Relaxed structures from a DFT study of interstitial H near the interface of amorphous Al2O3 on amorphous InGa3Zn2O8

They can include metastable forms and reference structures, such as a clean host or a free molecule. Learned potentials proposed many of the starting structures, and made any amorphous part.

A periodic cell (Al52Ga30HIn10O158Zn20, charge +1), relaxed in r2SCAN:
271
Lattice="11 0 0 0 11 0 0 0 25.3497" pbc="T T T"
Ga 8.364 3.914 0.238
O 7.87 9.399 0.234
O 0.292 9.929 0.295
In 2.521 3.911 0.438
Zn 7.565 0.353 0.716
Zn 3.623 0.676 0.678
O 5.608 7.207 0.734
Ga 9.591 9.111 0.93
Ga 5.543 5.244 0.967
Ga 3.444 7.352 1.006
O 5.799 3.203 1.212
O 3.686 5.479 1.168
O 8.958 5.467 1.166
O 1.521 7.743 1.205
In 10.99 6.206 1.253
O 8.975 2.822 1.621
O 3.005 2.291 1.668
Zn 10.916 2.884 1.692
O 3.304 10.102 1.724
O 0.377 1.008 1.774
Zn 1.451 9.713 1.908
O 8.982 10.571 2.143
O 6.26 0.352 2.176
O 0.794 4.466 2.315
O 9.857 7.808 2.321
Ga 6.019 2.095 2.619
O 5.999 5.503 2.809
Zn 8.302 6.408 2.764
O 3.928 7.817 2.791
O 7.252 7.991 3.116
Ga 10.295 0.39 3.151
Zn 8.665 3.674 3.277
Ga 5.617 7.277 3.343
Ga 2.804 1.999 3.441
Ga 3.854 9.852 3.447
In 7.275 10.008 3.455
O 0.371 9.836 3.598
O 7.258 2.444 3.949
O 4.626 2.535 3.863
Zn 4.749 4.571 3.896
O 0.926 6.709 3.864
Ga 10.699 8.078 3.951
O 2.866 0.336 4.126
Ga 1.248 4.803 4.071
O 9.989 1.841 4.294
O 8.705 5.236 4.308
Zn 2.77 7.127 4.308
O 5.413 9.757 4.409
O 1.738 2.934 4.568
O 3.087 5.205 4.687
O 8.613 10.667 4.945
O 2.937 8.897 5.035
Zn 1.6 10.34 5.115
Ga 8.286 1.509 5.209
O 5.158 7.197 5.173
Ga 5.449 2.438 5.564
O 5.864 4.244 5.624
O 10.018 7.99 5.623
O 0.494 4.68 5.813
Zn 10.677 2.896 5.853
Ga 4.6 8.821 5.97
O 6.625 1.15 6.136
In 7.777 4.976 6.192
Zn 4.771 5.839 6.42
O 8.727 2.852 6.506
In 2.418 3.85 6.511
Zn 10.71 6.309 6.563
O 4.003 2.402 6.735
In 9.073 9.539 6.681
O 0.557 10.284 6.681
O 4.487 10.409 7.002
O 7.039 9.135 7.213
O 0.93 2.445 7.435
O 1.325 7.014 7.419
Ga 6.265 10.787 7.362
O 9.158 5.724 7.482
Zn 1.507 0.583 7.705
O 6.291 5.95 7.662
Ga 0.845 8.711 7.714
O 3.619 5.05 7.767
O 4.192 7.991 7.782
O 8.819 0.212 8.078
Ga 4.378 1.878 8.449
O 10.1 8.771 8.407
In 7.979 2.173 8.451
O 6.059 1.122 8.698
Zn 2.829 6.664 8.688
Ga 3.822 9.723 8.673
In 6.153 7.779 8.768
O 3.08 0.695 8.896
Ga 5.402 4.777 8.944
O 1.999 9.439 8.906
O 7.079 3.935 9.142
Ga 0.331 2.688 9.195
Zn 8.712 5.093 9.223
O 9.611 3.186 9.524
O 0.19 0.839 9.709
O 4.445 3.24 9.682
O 5.429 9.638 9.656
Ga 9.505 7.822 9.837
Ga 9.534 10.9 9.792
O 1.555 3.9 9.863
O 7.774 7.259 9.949
O 4.872 6.259 9.975
Zn 1.817 10.962 10.321
O 10.029 6.156 10.392
Zn 6.22 0.201 10.539
O 8.124 0.949 10.54
O 2.073 6.838 10.605
Ga 3.033 3.291 10.849
O 9.805 9.389 10.923
In 0.701 5.318 11.218
O 2.931 9.776 11.306
O 2.351 1.716 11.555
In 9.079 2.583 11.591
Zn 7.85 6.27 11.707
Ga 4.48 6.354 11.76
Ga 2.212 8.219 11.835
O 3.531 4.65 12.039
O 5.203 0.946 12.057
O 10.968 3.375 12.127
O 8.229 4.438 12.188
O 6.115 6.95 12.406
Zn 3.497 0.196 12.487
O 10.091 0.882 12.637
Ga 9.954 8.948 12.738
Ga 0.871 1.484 12.764
O 3.52 7.456 12.949
O 8.555 7.761 12.938
O 0.663 8.197 12.945
Ga 6.013 1.911 13.334
O 0.583 5.535 13.321
O 7.86 1.992 13.437
Ga 6.86 8.256 13.542
O 1.817 10.999 13.485
O 5.982 3.71 13.697
Zn 4.113 4.222 13.771
O 6.972 10.171 13.821
Al 0.098 3.95 13.9
Al 7.833 4.064 13.862
Ga 8.768 0.391 13.956
O 1.167 2.578 14.176
Al 0.703 6.98 14.264
O 9.767 9.871 14.335
O 9.496 3.788 14.673
O 7.56 5.618 14.785
Al 3.766 7.537 14.781
O 4.255 5.757 15.029
O 5.491 1.399 15.098
O 5.843 7.683 15.051
O 3.401 9.336 15.073
Al 2.034 10.52 15.135
O 2.123 6.83 15.229
O 10.373 7.268 15.353
Al 6.477 10.936 15.371
O 3.322 3.481 15.491
Al 5.937 5.831 15.614
O 0.856 4.321 15.847
Al 8.783 6.538 15.777
O 8.126 0.425 15.858
Al 1.65 2.572 15.897
Al 2.552 5.192 15.875
Al 10.024 8.991 15.931
H 10.496 1.166 15.959
O 2.413 0.979 16.058
O 8.325 8.276 16.087
O 0.693 9.754 16.057
Al 4.842 2.751 16.173
O 10.807 1.948 16.422
Al 9.887 3.632 16.48
O 5.899 4.163 16.474
O 5.768 9.831 16.478
Al 6.65 8.265 16.739
Al 4.105 9.383 16.725
O 9.069 5.219 16.941
O 8.208 2.897 17.021
O 4.139 7.67 16.994
O 6.793 6.427 17.146
Al 7.404 4.444 17.396
Al 8.088 1.223 17.479
O 2.677 5.355 17.611
O 4.452 1.99 17.665
O 2.989 10.224 17.665
O 1.772 2.672 17.816
Al 1.23 9.677 17.794
Al 2.824 1.064 17.95
O 10.319 9.161 18.135
Al 2.982 7.022 18.167
O 1.524 8.006 18.22
O 6.648 0.621 18.291
O 10.47 3.564 18.263
Al 1.331 4.395 18.421
O 9.476 0.836 18.489
Al 0.057 1.857 18.474
O 6.947 8.586 18.456
O 1.04 0.284 18.573
O 0.254 5.801 18.608
Al 7.368 6.888 18.946
Al 9.598 5.128 18.998
Al 10.881 7.497 18.976
O 7.63 4.851 19.097
O 9.115 6.929 19.081
Al 5.275 1.599 19.22
Al 6.493 10.102 19.409
Al 9.569 10.284 19.366
O 3.548 0.974 19.675
O 4.838 9.395 19.664
O 3.572 6.842 19.797
O 6.095 2.964 20.125
O 1.999 4.314 20.124
O 6.07 6.492 20.091
O 0.595 1.961 20.222
O 8.079 10.092 20.236
Al 1.088 0.22 20.482
Al 6.252 4.752 20.546
O 5.877 0.515 20.613
O 2.198 9.796 20.587
O 9.9 4.768 20.708
O 0.306 7.547 20.697
Al 5.021 7.878 20.66
Al 3.877 10.499 20.685
O 10.553 10.381 20.787
Al 3.059 5.556 20.872
Al 1.407 3.069 21.268
O 4.489 4.644 21.402
Al 6.697 1.871 21.491
Al 0.161 5.879 21.578
Al 1.833 8.21 21.558
O 6.363 8.629 21.625
O 3.697 8.264 21.895
Al 7.726 9.609 21.912
O 8.37 2.39 21.984
O 7.295 4.926 22.045
O 1.915 6.312 21.974
Al 8.982 4.262 22.171
O 1.118 0.471 22.275
O 2.797 2.49 22.26
O 0.516 4.02 22.419
O 4.033 10.977 22.477
Al 10.738 10.23 22.608
Al 4.237 3.432 22.675
O 9.214 9.094 22.733
O 5.732 2.501 22.846
O 9.884 6.073 22.799
O 7.221 0.137 22.864
Al 2.596 0.865 23.053
O 0.931 8.891 23.054
O 5.09 6.429 23.42
Al 8.554 1.403 23.476
Al 6.663 5.803 23.462
Al 4.298 7.948 23.499
Al 5.488 10.835 23.529
Al 9.332 7.512 23.571
O 10.053 0.515 23.889
O 9.337 3.794 23.961
Al 0.102 3.999 24.094
O 7.663 7.147 24.062
O 5.466 9.178 24.16
O 4.119 3.521 24.435
O 2.967 8.041 24.649
O 2.175 0.575 24.703
Al 5.772 2.629 24.775
O 6.699 4.608 24.837
Al 1.143 8.422 24.796
O 5.189 0.897 24.901
O 7.598 1.952 24.876
O 0.986 5.2 25.011
O 10.356 7.737 25.002
O 0.579 2.624 25.1
Al 6.654 8.226 25.087
Al 0.47 0.779 25.247

A periodic cell (Al52Ga30HIn10O158Zn20, charge +1), relaxed in r2SCAN:
271
Lattice="11 0 0 0 11 0 0 0 25.3497" pbc="T T T"
Ga 8.352 3.92 0.231
O 7.859 9.384 0.217
O 0.273 9.903 0.277
In 2.502 3.903 0.444
Zn 7.559 0.337 0.723
Zn 3.595 0.678 0.691
O 5.582 7.195 0.701
Ga 9.575 9.092 0.928
Ga 5.528 5.237 0.965
Ga 3.434 7.345 0.998
O 5.782 3.199 1.21
O 3.672 5.47 1.16
O 8.936 5.476 1.157
O 1.508 7.726 1.19
In 10.975 6.192 1.258
O 8.962 2.833 1.613
O 2.979 2.289 1.681
Zn 10.907 2.865 1.7
O 3.281 10.097 1.726
O 0.345 0.985 1.764
Zn 1.43 9.698 1.899
O 8.97 10.557 2.135
O 6.26 0.359 2.185
O 0.777 4.458 2.324
O 9.854 7.801 2.328
Ga 6.028 2.104 2.624
O 5.996 5.519 2.8
Zn 8.285 6.413 2.765
O 3.919 7.816 2.781
O 7.239 8.006 3.089
Ga 10.275 0.375 3.162
Zn 8.675 3.696 3.274
Ga 5.608 7.293 3.346
Ga 3.839 9.858 3.448
Ga 2.812 2.01 3.462
In 7.272 10.019 3.473
O 0.365 9.828 3.598
O 4.635 2.549 3.867
O 7.269 2.469 3.945
Zn 4.761 4.585 3.905
O 0.927 6.713 3.866
Ga 10.693 8.072 3.966
O 2.855 0.34 4.133
Ga 1.252 4.808 4.077
O 10.003 1.861 4.277
O 8.712 5.256 4.309
Zn 2.773 7.134 4.312
O 5.404 9.758 4.398
O 1.742 2.944 4.585
O 3.091 5.213 4.676
O 8.652 10.688 4.925
O 2.933 8.905 5.041
Zn 1.586 10.34 5.122
Ga 8.306 1.535 5.206
O 5.152 7.219 5.172
Ga 5.48 2.462 5.563
O 5.893 4.272 5.626
O 10.041 8.011 5.656
O 0.512 4.699 5.828
Zn 10.71 2.899 5.853
Ga 4.599 8.846 5.976
O 6.645 1.151 6.101
In 7.807 4.994 6.214
Zn 4.794 5.86 6.422
O 8.754 2.874 6.501
In 2.439 3.869 6.526
Zn 10.74 6.323 6.595
O 4.041 2.436 6.739
In 9.122 9.589 6.695
O 0.545 10.303 6.693
O 4.528 10.442 6.993
O 7.093 9.172 7.217
O 0.962 2.451 7.437
Ga 6.306 10.818 7.365
O 9.179 5.754 7.501
O 1.317 7.05 7.492
Zn 1.547 0.589 7.724
O 6.311 6.01 7.662
O 3.628 5.094 7.756
O 4.211 8.04 7.793
Ga 0.841 8.747 7.764
O 8.86 0.267 8.072
Ga 4.444 1.919 8.451
In 8.043 2.22 8.48
O 10.112 8.891 8.515
O 6.128 1.165 8.692
Zn 2.87 6.704 8.714
Ga 3.863 9.778 8.675
In 6.185 7.828 8.775
O 3.148 0.736 8.895
Ga 5.45 4.833 8.947
O 2.027 9.533 8.878
O 7.128 3.993 9.101
Ga 0.373 2.727 9.199
Zn 8.774 5.12 9.254
O 9.661 3.226 9.544
O 5.479 9.696 9.644
O 0.239 0.879 9.732
O 4.504 3.299 9.66
O 1.597 3.962 9.83
Ga 9.602 10.903 9.77
Ga 9.505 7.909 9.944
O 4.851 6.302 9.969
O 7.773 7.353 10.013
Zn 1.876 0.013 10.331
O 10.025 6.22 10.423
Zn 6.332 0.225 10.54
O 8.226 0.985 10.561
O 2.061 6.923 10.632
Ga 3.082 3.365 10.807
O 9.816 9.469 11.026
In 0.723 5.382 11.206
O 2.972 9.796 11.299
O 2.464 1.757 11.487
In 9.171 2.57 11.659
Zn 7.9 6.288 11.74
Ga 4.477 6.357 11.77
Ga 2.195 8.281 11.894
O 5.354 1.022 12.029
O 3.539 4.677 12.047
O 0.024 3.492 12.086
O 8.232 4.425 12.154
Zn 3.684 0.211 12.402
O 6.124 6.857 12.435
Ga 1.067 1.576 12.742
O 10.305 1.015 12.823
Ga 9.879 9.113 12.876
O 3.531 7.487 12.958
O 8.554 7.81 13.02
O 0.662 8.356 13.053
O 0.594 5.657 13.323
Ga 6.194 1.83 13.403
O 2.025 0.095 13.468
Ga 6.779 8.212 13.546
O 8.039 2.066 13.627
O 6.004 3.644 13.684
Zn 4.123 4.107 13.756
Al 7.844 4.056 13.834
O 6.615 10.009 13.788
Al 0.163 4.045 13.857
O 1.392 2.776 14.048
Al 0.707 7.07 14.307
O 9.743 10.002 14.505
Ga 9.431 0.934 14.556
O 9.552 3.944 14.613
O 7.532 5.585 14.785
Al 3.791 7.495 14.775
O 4.219 5.694 15.002
O 5.538 1.329 15.121
O 5.766 7.591 15.084
O 3.407 9.281 15.143
Al 2.225 10.571 15.079
O 2.131 6.838 15.27
Al 6.508 10.814 15.323
O 10.38 7.339 15.431
O 3.34 3.436 15.522
Al 5.903 5.759 15.602
Al 8.796 6.477 15.733
Al 1.583 2.547 15.816
O 8.103 0.335 15.937
O 10.611 1.818 15.905
O 0.87 4.298 15.867
Al 2.576 5.15 15.85
O 2.432 0.999 16.05
Al 9.826 8.988 16.029
O 8.223 8.176 16.086
O 0.709 9.998 16.098
Al 4.847 2.681 16.162
H 0.314 10.904 16.169
Al 9.865 3.527 16.391
O 5.879 4.104 16.459
O 5.777 9.789 16.526
Al 6.555 8.165 16.763
Al 4.128 9.348 16.794
O 9.057 5.165 16.922
O 8.171 2.854 16.961
O 4.172 7.646 17.08
O 6.729 6.338 17.175
Al 7.383 4.412 17.365
Al 8.046 1.198 17.492
O 2.677 5.305 17.599
O 4.429 1.97 17.683
O 2.984 10.233 17.671
O 1.657 2.587 17.773
Al 2.815 1.079 17.944
Al 1.288 9.664 17.89
O 10.265 9.156 18.029
O 1.484 7.962 18.142
O 10.422 3.475 18.19
Al 2.961 6.966 18.155
O 6.627 0.601 18.342
Al 1.303 4.349 18.345
O 9.466 0.829 18.486
O 6.924 8.518 18.474
O 0.998 0.258 18.591
Al 0.019 1.831 18.559
O 0.222 5.735 18.554
Al 9.562 5.064 18.941
Al 7.337 6.818 18.938
Al 10.845 7.426 18.917
O 9.094 6.882 19.041
O 7.614 4.789 19.084
Al 5.253 1.56 19.233
Al 9.547 10.264 19.344
Al 6.465 10.042 19.408
O 4.793 9.359 19.627
O 3.496 0.962 19.685
O 3.52 6.815 19.795
O 6.077 2.908 20.144
O 1.966 4.266 20.077
O 6.033 6.433 20.085
O 8.063 10.089 20.222
O 0.561 1.923 20.266
Al 1.081 0.181 20.497
Al 6.227 4.697 20.542
O 2.181 9.751 20.534
O 5.804 0.455 20.634
O 0.298 7.509 20.628
Al 4.99 7.839 20.631
O 9.883 4.721 20.664
Al 3.876 10.479 20.683
Al 3.025 5.505 20.844
O 10.545 10.328 20.759
Al 1.388 3.059 21.266
O 4.449 4.593 21.386
Al 6.669 1.808 21.507
Al 0.128 5.849 21.537
Al 1.817 8.165 21.527
O 6.345 8.616 21.558
O 1.881 6.271 21.941
O 3.676 8.244 21.877
Al 7.699 9.591 21.894
O 8.348 2.359 21.978
O 7.273 4.891 22.033
Al 8.963 4.233 22.146
O 1.107 0.4 22.279
O 2.759 2.463 22.268
O 0.484 4.005 22.407
O 3.995 10.945 22.485
Al 10.712 10.185 22.598
Al 4.21 3.399 22.677
O 9.849 6.063 22.747
O 9.184 9.071 22.717
O 7.19 0.126 22.842
O 5.702 2.464 22.851
O 0.9 8.832 23.026
Al 2.569 0.838 23.063
Al 6.643 5.779 23.445
O 5.071 6.406 23.376
Al 8.538 1.384 23.475
Al 4.281 7.925 23.481
Al 5.457 10.824 23.532
Al 9.312 7.488 23.556
O 10.034 0.488 23.873
O 9.315 3.79 23.948
O 7.641 7.128 24.04
Al 0.082 3.979 24.089
O 5.462 9.155 24.125
O 4.096 3.499 24.435
O 2.953 8.026 24.633
O 2.151 0.562 24.712
Al 5.754 2.61 24.779
O 6.68 4.594 24.828
Al 1.124 8.392 24.781
O 5.165 0.877 24.909
O 7.58 1.928 24.873
O 0.962 5.181 25.007
O 10.335 7.71 24.99
O 0.551 2.604 25.093
Al 6.643 8.212 25.072
Al 0.443 0.759 25.246

A periodic cell (Al52Ga30HIn10O158Zn20, charge -1), relaxed in r2SCAN:
271
Lattice="11 0 0 0 11 0 0 0 25.3497" pbc="T T T"
Ga 8.376 3.884 0.237
O 7.867 9.349 0.246
O 0.301 9.879 0.283
In 2.524 3.874 0.421
Zn 7.553 0.303 0.702
Zn 3.637 0.66 0.677
O 5.626 7.179 0.762
Ga 9.592 9.071 0.939
Ga 5.55 5.213 0.963
Ga 3.439 7.314 1.014
O 5.78 3.161 1.207
O 3.692 5.443 1.154
O 8.946 5.444 1.179
O 1.518 7.699 1.204
In 10.98 6.166 1.256
O 8.987 2.804 1.623
O 3 2.273 1.679
Zn 10.933 2.851 1.692
O 3.303 10.095 1.736
O 0.367 0.969 1.763
Zn 1.452 9.691 1.905
O 8.992 10.536 2.147
O 6.277 0.328 2.182
O 0.781 4.448 2.335
O 9.873 7.78 2.342
Ga 6.044 2.072 2.623
O 6.009 5.483 2.804
Zn 8.311 6.387 2.791
O 3.925 7.803 2.784
O 7.263 7.977 3.136
Ga 10.297 0.365 3.166
Zn 8.699 3.653 3.291
Ga 5.62 7.266 3.317
Ga 2.825 2 3.46
Ga 3.851 9.852 3.462
In 7.294 9.997 3.481
O 0.392 9.821 3.609
O 7.287 2.42 3.945
O 4.655 2.516 3.874
Zn 4.78 4.55 3.912
O 0.966 6.71 3.882
Ga 10.723 8.061 3.973
O 2.86 0.334 4.136
Ga 1.272 4.803 4.084
O 10.02 1.843 4.293
O 8.721 5.215 4.322
Zn 2.811 7.126 4.348
O 5.421 9.77 4.407
O 1.76 2.938 4.584
O 3.116 5.194 4.676
O 8.667 10.664 4.944
O 2.955 8.913 5.046
Ga 8.319 1.504 5.226
O 5.138 7.219 5.15
Zn 1.606 10.347 5.154
Ga 5.493 2.429 5.578
O 5.914 4.239 5.623
O 10.044 7.992 5.646
O 0.534 4.699 5.831
Zn 10.704 2.913 5.886
Ga 4.625 8.855 5.987
O 6.661 1.131 6.135
In 7.82 4.976 6.24
Zn 4.817 5.845 6.395
O 8.765 2.848 6.508
In 2.447 3.852 6.539
Zn 10.773 6.333 6.624
O 4.05 2.426 6.746
In 9.139 9.567 6.718
O 0.565 10.295 6.718
O 4.539 10.454 7.007
O 7.099 9.162 7.222
Ga 6.315 10.806 7.427
O 0.959 2.48 7.471
O 9.228 5.697 7.496
O 1.383 7.059 7.47
O 6.329 6.019 7.621
O 3.661 5.083 7.737
Zn 1.455 0.594 7.835
O 4.227 8.058 7.789
Ga 0.878 8.742 7.802
O 8.86 0.256 8.108
Ga 4.438 1.928 8.468
In 8.043 2.229 8.501
O 10.13 8.809 8.46
O 6.122 1.18 8.72
Zn 2.929 6.704 8.701
Ga 3.857 9.794 8.691
In 6.198 7.813 8.783
O 3.145 0.746 8.915
Ga 5.461 4.83 8.933
O 2.028 9.54 8.95
O 7.14 4.017 9.057
Ga 0.383 2.807 9.246
Zn 8.812 5.179 9.296
O 9.649 3.248 9.544
O 5.51 9.712 9.617
O 0.266 0.913 9.716
O 4.5 3.306 9.676
O 1.624 4.026 9.84
Ga 9.587 10.992 9.826
O 4.892 6.306 9.929
O 7.832 7.23 9.937
Ga 9.531 7.919 9.947
O 10.208 6.28 10.324
Zn 1.945 0.119 10.431
Zn 6.269 0.259 10.594
O 8.194 1.056 10.578
O 2.312 6.965 10.684
Ga 3.073 3.374 10.834
O 9.762 9.514 10.974
In 0.845 5.519 11.29
O 3.03 9.868 11.364
O 2.421 1.804 11.559
In 9.163 2.653 11.675
Ga 4.309 6.458 11.704
Zn 7.744 6.338 11.754
O 10.972 3.671 12.028
O 3.49 4.725 12.028
Ga 2.192 8.382 11.953
O 5.269 1.036 12.065
O 8.19 4.507 12.129
O 5.988 6.986 12.354
Zn 3.664 0.152 12.681
O 10.291 1.13 12.803
Ga 9.834 9.116 12.838
Ga 1.073 1.594 12.862
O 8.433 7.901 12.891
O 0.579 8.336 12.905
O 3.46 7.532 13.028
Ga 6.186 1.885 13.375
O 0.719 5.782 13.405
O 1.893 0.069 13.545
Ga 6.69 8.28 13.518
O 8.031 2.153 13.603
O 5.98 3.692 13.627
Al 0.095 4.19 13.748
Zn 4.12 4.205 13.739
Al 7.825 4.107 13.818
O 6.529 10.077 13.75
O 1.305 2.928 14.069
O 9.702 10.038 14.434
Al 0.76 7.305 14.465
Ga 9.452 0.955 14.58
O 9.55 4.079 14.603
O 7.47 5.613 14.754
Al 3.761 7.538 14.847
O 4.248 5.734 15.001
O 5.542 1.39 15.083
O 5.763 7.646 15.084
O 3.405 9.359 15.073
Al 1.913 10.467 15.221
O 10.213 7.156 15.267
Al 6.475 10.865 15.297
O 2.162 6.772 15.353
O 3.34 3.485 15.481
Al 5.892 5.804 15.613
O 0.814 8.973 15.596
O 10.561 1.945 15.827
Al 1.514 2.497 15.813
Al 8.697 6.467 15.752
O 8.065 0.399 15.883
O 2.575 1.053 15.901
Al 2.609 5.136 15.896
Al 9.935 8.895 15.886
O 8.218 8.221 16.034
Al 4.836 2.726 16.103
O 0.919 4.252 16.18
Al 9.877 3.568 16.39
O 5.874 4.141 16.448
H 0.642 10.921 16.445
O 5.744 9.854 16.518
Al 6.568 8.242 16.726
Al 4.065 9.43 16.719
O 8.158 2.872 16.948
O 9.028 5.165 16.952
O 4.125 7.722 17.039
O 6.753 6.38 17.153
Al 7.368 4.404 17.37
Al 8.038 1.212 17.458
O 4.483 2.034 17.646
O 2.733 5.322 17.646
Al 1.059 9.676 17.575
O 2.84 10.271 17.574
Al 2.92 1.089 17.799
O 1.624 2.397 17.792
O 10.206 9.106 17.89
Al 2.915 7.032 18.128
O 10.432 3.447 18.22
Al 1.249 4.333 18.191
O 1.461 8.041 18.201
O 6.622 0.613 18.321
O 6.902 8.535 18.448
O 9.409 0.879 18.491
O 0.216 5.748 18.545
Al 0.026 1.753 18.581
O 0.701 10.993 18.778
Al 9.566 5.068 18.929
Al 7.339 6.85 18.915
Al 10.854 7.448 18.896
O 7.59 4.797 19.086
O 9.09 6.885 19.063
Al 5.282 1.573 19.199
Al 9.685 10.3 19.29
Al 6.501 10.061 19.378
O 3.555 0.936 19.583
O 4.813 9.383 19.636
O 3.524 6.848 19.766
O 1.954 4.234 20.006
O 6.085 2.925 20.138
O 6.047 6.457 20.086
O 8.124 10.062 20.151
O 0.585 1.854 20.292
Al 6.247 4.717 20.519
Al 1.026 0.089 20.556
O 5.847 0.477 20.629
O 0.292 7.517 20.632
Al 4.994 7.856 20.615
O 9.876 4.723 20.659
Al 3.016 5.485 20.747
O 2.233 9.766 20.672
Al 3.889 10.515 20.652
O 10.476 10.282 20.879
Al 1.404 3.046 21.215
O 4.448 4.607 21.365
Al 6.689 1.832 21.486
Al 0.128 5.855 21.492
Al 1.843 8.141 21.521
O 6.365 8.629 21.566
Al 7.759 9.58 21.827
O 1.886 6.228 21.888
O 3.706 8.159 21.902
O 8.368 2.353 21.992
O 7.289 4.881 22.033
Al 8.989 4.22 22.144
O 2.778 2.436 22.233
O 1.081 0.368 22.353
O 0.486 3.957 22.387
O 4.029 10.944 22.476
Al 4.217 3.394 22.645
Al 10.706 10.136 22.658
O 7.23 0.096 22.838
O 5.724 2.476 22.841
O 9.884 6.039 22.756
O 9.171 9.035 22.771
Al 2.58 0.815 23.05
O 0.905 8.774 23.053
Al 8.541 1.343 23.469
Al 6.668 5.739 23.459
O 5.094 6.358 23.484
Al 4.301 7.878 23.498
Al 5.495 10.776 23.501
Al 9.328 7.451 23.57
O 10.024 0.459 23.933
O 9.336 3.792 23.96
Al 0.104 3.966 24.067
O 7.665 7.076 24.072
O 5.476 9.118 24.141
O 4.103 3.466 24.414
O 2.186 0.562 24.719
O 2.975 7.997 24.656
Al 5.77 2.586 24.759
O 6.702 4.553 24.842
Al 1.142 8.357 24.794
O 5.209 0.84 24.889
O 7.599 1.913 24.873
O 0.984 5.163 25.004
O 10.342 7.682 25.015
O 0.572 2.595 25.091
Al 6.66 8.174 25.077
Al 0.465 0.743 25.237
